Relaxed structures: Im-3m Li(110) on I4/mmm ZrH2(101)

14 cells of Li(110) on 12 of ZrH2(101), with [1-15] along [1-2-1]; the film is strained by −0.1% and −0.2% in the plane and +0.1% along its normal. The learned potential PET-MAD placed the film on the substrate, for up to three pairs of terminations. DFT then relaxed up to 6 Å on each side of the interface, with the rest of the substrate held and the rest of the film rigid, and the same atoms of each slab alone.

The interface (H96Li70Zr48), relaxed in r2SCAN+rVV10:
214
Lattice="-1.1168 8.9458 0 -13.3201 0 0 0 0 34.56" pbc="T T F"
H -12.39 1.489 6.568
H -9.06 1.489 6.568
H -5.73 1.489 6.568
H -2.4 1.489 6.568
H -13.872 4.471 6.568
H -10.542 4.471 6.568
H -7.212 4.471 6.568
H -3.882 4.471 6.568
H -12.025 7.453 6.568
H -8.694 7.453 6.568
H -5.364 7.453 6.568
H -2.034 7.453 6.568
Zr -10.693 2.496 7.433
Zr -7.363 2.496 7.433
Zr -4.033 2.496 7.433
Zr -0.703 2.496 7.433
Zr -12.176 5.478 7.433
Zr -8.846 5.478 7.433
Zr -5.516 5.478 7.433
Zr -2.186 5.478 7.433
Zr -13.658 8.46 7.433
Zr -10.328 8.46 7.433
Zr -6.998 8.46 7.433
Zr -3.668 8.46 7.433
H -10.891 0.552 8.093
H -7.561 0.552 8.093
H -4.231 0.552 8.093
H -0.901 0.552 8.093
H -12.373 3.534 8.093
H -9.043 3.534 8.093
H -5.713 3.534 8.093
H -2.383 3.534 8.093
H -13.855 6.516 8.093
H -10.525 6.516 8.093
H -7.195 6.516 8.093
H -3.865 6.516 8.093
H -10.919 2.634 9.461
H -7.589 2.634 9.461
H -4.259 2.634 9.461
H -0.929 2.634 9.461
H -12.402 5.616 9.461
H -9.072 5.616 9.461
H -5.742 5.616 9.461
H -2.412 5.616 9.461
H -13.884 8.598 9.461
H -10.554 8.598 9.461
H -7.224 8.598 9.461
H -3.894 8.598 9.461
Zr -11.11 0.69 10.219
Zr -7.78 0.69 10.219
Zr -4.45 0.69 10.219
Zr -1.12 0.69 10.219
Zr -12.592 3.672 10.219
Zr -9.262 3.672 10.219
Zr -5.932 3.672 10.219
Zr -2.602 3.672 10.219
Zr -14.074 6.654 10.219
Zr -10.744 6.654 10.219
Zr -7.414 6.654 10.219
Zr -4.084 6.654 10.219
H -12.774 1.721 10.901
H -9.444 1.721 10.901
H -6.114 1.721 10.901
H -2.784 1.721 10.901
H -10.926 4.703 10.901
H -7.596 4.703 10.901
H -4.266 4.703 10.901
H -0.936 4.703 10.901
H -12.408 7.685 10.901
H -9.078 7.685 10.901
H -5.748 7.685 10.901
H -2.418 7.685 10.901
H -11.303 0.812 12.275
H -7.963 0.819 12.282
H -4.648 0.82 12.281
H -1.325 0.817 12.277
H -12.79 3.794 12.275
H -9.444 3.801 12.277
H -6.124 3.801 12.282
H -2.809 3.804 12.277
H -10.93 6.78 12.275
H -7.601 6.783 12.284
H -4.288 6.788 12.28
H -0.956 6.779 12.276
Zr -12.986 1.848 12.95
Zr -9.646 1.855 12.95
Zr -11.131 4.832 12.946
Zr -12.616 7.812 12.949
Zr -6.312 1.863 12.976
Zr -3 1.865 12.959
Zr -7.788 4.844 12.971
Zr -1.151 4.836 12.951
Zr -4.481 4.853 12.968
Zr -9.272 7.824 12.963
Zr -5.957 7.832 12.977
Zr -2.634 7.823 12.958
H -11.302 2.87 13.666
H -7.969 2.881 13.695
H -4.642 2.898 13.704
H -1.315 2.878 13.678
H -12.786 5.851 13.67
H -9.448 5.86 13.679
H -6.123 5.878 13.723
H -2.796 5.868 13.689
H -14.27 8.835 13.68
H -10.931 8.839 13.672
H -7.604 8.853 13.724
H -4.278 8.856 13.695
H -13.102 1.899 15.04
H -9.751 1.908 15.046
H -11.242 4.879 15.04
H -1.262 4.902 15.044
H -12.733 7.863 15.042
H -6.411 1.95 15.084
H -3.107 1.957 15.055
H -7.886 4.921 15.077
H -4.582 4.951 15.073
H -9.367 7.89 15.069
H -6.055 7.919 15.088
H -2.747 7.902 15.051
Zr -11.434 2.915 15.709
Zr -1.429 2.948 15.734
Zr -8.096 2.97 15.746
Zr -12.907 5.902 15.717
Zr -9.58 5.926 15.721
Zr -14.394 8.89 15.737
Zr -11.065 8.891 15.712
Zr -6.591 0.011 15.796
Zr -3.276 0.019 15.763
Zr -4.75 3.019 15.774
Zr -6.23 5.985 15.807
Zr -2.907 5.957 15.756
H -11.576 0.953 16.438
H -13.046 3.945 16.439
H -9.75 3.943 16.449
H -11.216 6.921 16.439
H -8.264 0.972 16.483
H -1.558 1.001 16.464
H -3.025 4.004 16.479
H -1.195 6.938 16.458
H -4.499 7.003 16.54
H -4.868 1.043 16.582
H -6.385 3.971 16.599
H -7.885 6.937 16.568
Li -8.399 0.584 18.322
Li -11.572 0.917 18.303
Li -1.29 1.177 18.322
Li -9.847 3.676 18.302
Li -12.976 3.97 18.306
Li -2.605 4.237 18.325
Li -11.241 6.815 18.299
Li -1.016 7.004 18.323
Li -3.804 7.482 18.345
Li -4.061 1.672 18.382
Li -6.67 2.914 18.383
Li -8.094 6.082 18.359
Li -5.146 5.086 18.5
Li -6.451 8.235 18.489
Li -9.045 7.511 20.733
Li -3.372 0.276 20.843
Li -6.323 1.045 20.779
Li -9.314 1.78 20.766
Li -12.24 2.355 20.779
Li -1.827 2.871 20.8
Li -7.692 4.266 20.781
Li -10.655 4.968 20.757
Li -13.573 5.495 20.793
Li -3.137 6.057 20.822
Li -12.006 8.133 20.773
Li -1.591 8.666 20.782
Li -4.71 3.492 20.863
Li -6.068 6.698 20.883
Li -8.612 0.053 23.256
Li -11.546 0.692 23.256
Li -1.16 1.331 23.256
Li -4.094 1.97 23.256
Li -7.028 2.608 23.256
Li -9.962 3.248 23.256
Li -12.896 3.887 23.256
Li -2.51 4.526 23.256
Li -5.444 5.165 23.256
Li -8.378 5.803 23.256
Li -11.312 6.442 23.256
Li -0.926 7.081 23.256
Li -3.861 7.72 23.256
Li -6.795 8.359 23.256
Li -3.418 0.374 25.674
Li -6.352 1.014 25.674
Li -9.286 1.652 25.674
Li -12.22 2.291 25.674
Li -1.834 2.93 25.674
Li -4.769 3.569 25.674
Li -7.702 4.208 25.674
Li -10.637 4.847 25.674
Li -13.571 5.486 25.674
Li -3.185 6.125 25.674
Li -6.119 6.764 25.674
Li -9.053 7.403 25.674
Li -11.987 8.042 25.674
Li -1.601 8.681 25.674
Li -8.611 0.056 28.039
Li -11.546 0.695 28.039
Li -1.159 1.334 28.039
Li -4.094 1.973 28.039
Li -7.028 2.612 28.039
Li -9.962 3.251 28.039
Li -12.896 3.89 28.039
Li -2.51 4.529 28.039
Li -5.444 5.168 28.039
Li -8.378 5.807 28.039
Li -11.312 6.446 28.039
Li -0.926 7.085 28.039
Li -3.86 7.724 28.039
Li -6.794 8.363 28.039

The strained slab of Im-3m Li(110) alone (Li70), relaxed in r2SCAN+rVV10:
70
Lattice="-1.1168 8.9458 0 -13.3201 0 0 0 0 23.04" pbc="T T F"
Li -8.615 0.026 6.74
Li -11.549 0.665 6.74
Li -1.163 1.304 6.74
Li -4.097 1.943 6.74
Li -7.031 2.582 6.74
Li -9.965 3.221 6.74
Li -12.899 3.86 6.74
Li -2.513 4.499 6.74
Li -5.447 5.138 6.74
Li -8.381 5.777 6.74
Li -11.315 6.416 6.74
Li -0.929 7.055 6.74
Li -3.863 7.694 6.74
Li -6.797 8.333 6.74
Li -3.42 0.345 9.103
Li -6.354 0.984 9.103
Li -9.288 1.623 9.103
Li -12.222 2.262 9.103
Li -1.836 2.901 9.103
Li -4.77 3.54 9.103
Li -7.704 4.179 9.103
Li -10.638 4.818 9.103
Li -13.572 5.457 9.103
Li -3.186 6.096 9.103
Li -6.12 6.735 9.103
Li -9.055 7.374 9.103
Li -11.989 8.013 9.103
Li -1.603 8.652 9.103
Li -8.614 0.022 11.517
Li -11.548 0.661 11.517
Li -1.162 1.3 11.517
Li -4.096 1.939 11.517
Li -7.03 2.578 11.517
Li -9.964 3.217 11.517
Li -12.899 3.856 11.517
Li -2.513 4.495 11.517
Li -5.447 5.134 11.517
Li -8.381 5.773 11.517
Li -11.315 6.412 11.517
Li -0.929 7.051 11.517
Li -3.863 7.69 11.517
Li -6.797 8.329 11.517
Li -3.42 0.344 13.935
Li -6.354 0.983 13.935
Li -9.289 1.622 13.935
Li -12.223 2.261 13.935
Li -1.837 2.9 13.935
Li -4.771 3.539 13.935
Li -7.705 4.178 13.935
Li -10.639 4.817 13.935
Li -13.573 5.456 13.935
Li -3.187 6.095 13.935
Li -6.121 6.734 13.935
Li -9.055 7.373 13.935
Li -11.989 8.012 13.935
Li -1.603 8.651 13.935
Li -8.614 0.026 16.3
Li -11.548 0.665 16.3
Li -1.162 1.304 16.3
Li -4.096 1.943 16.3
Li -7.03 2.582 16.3
Li -9.964 3.221 16.3
Li -12.898 3.86 16.3
Li -2.512 4.499 16.3
Li -5.446 5.138 16.3
Li -8.38 5.777 16.3
Li -11.314 6.415 16.3
Li -0.928 7.054 16.3
Li -3.862 7.694 16.3
Li -6.796 8.332 16.3
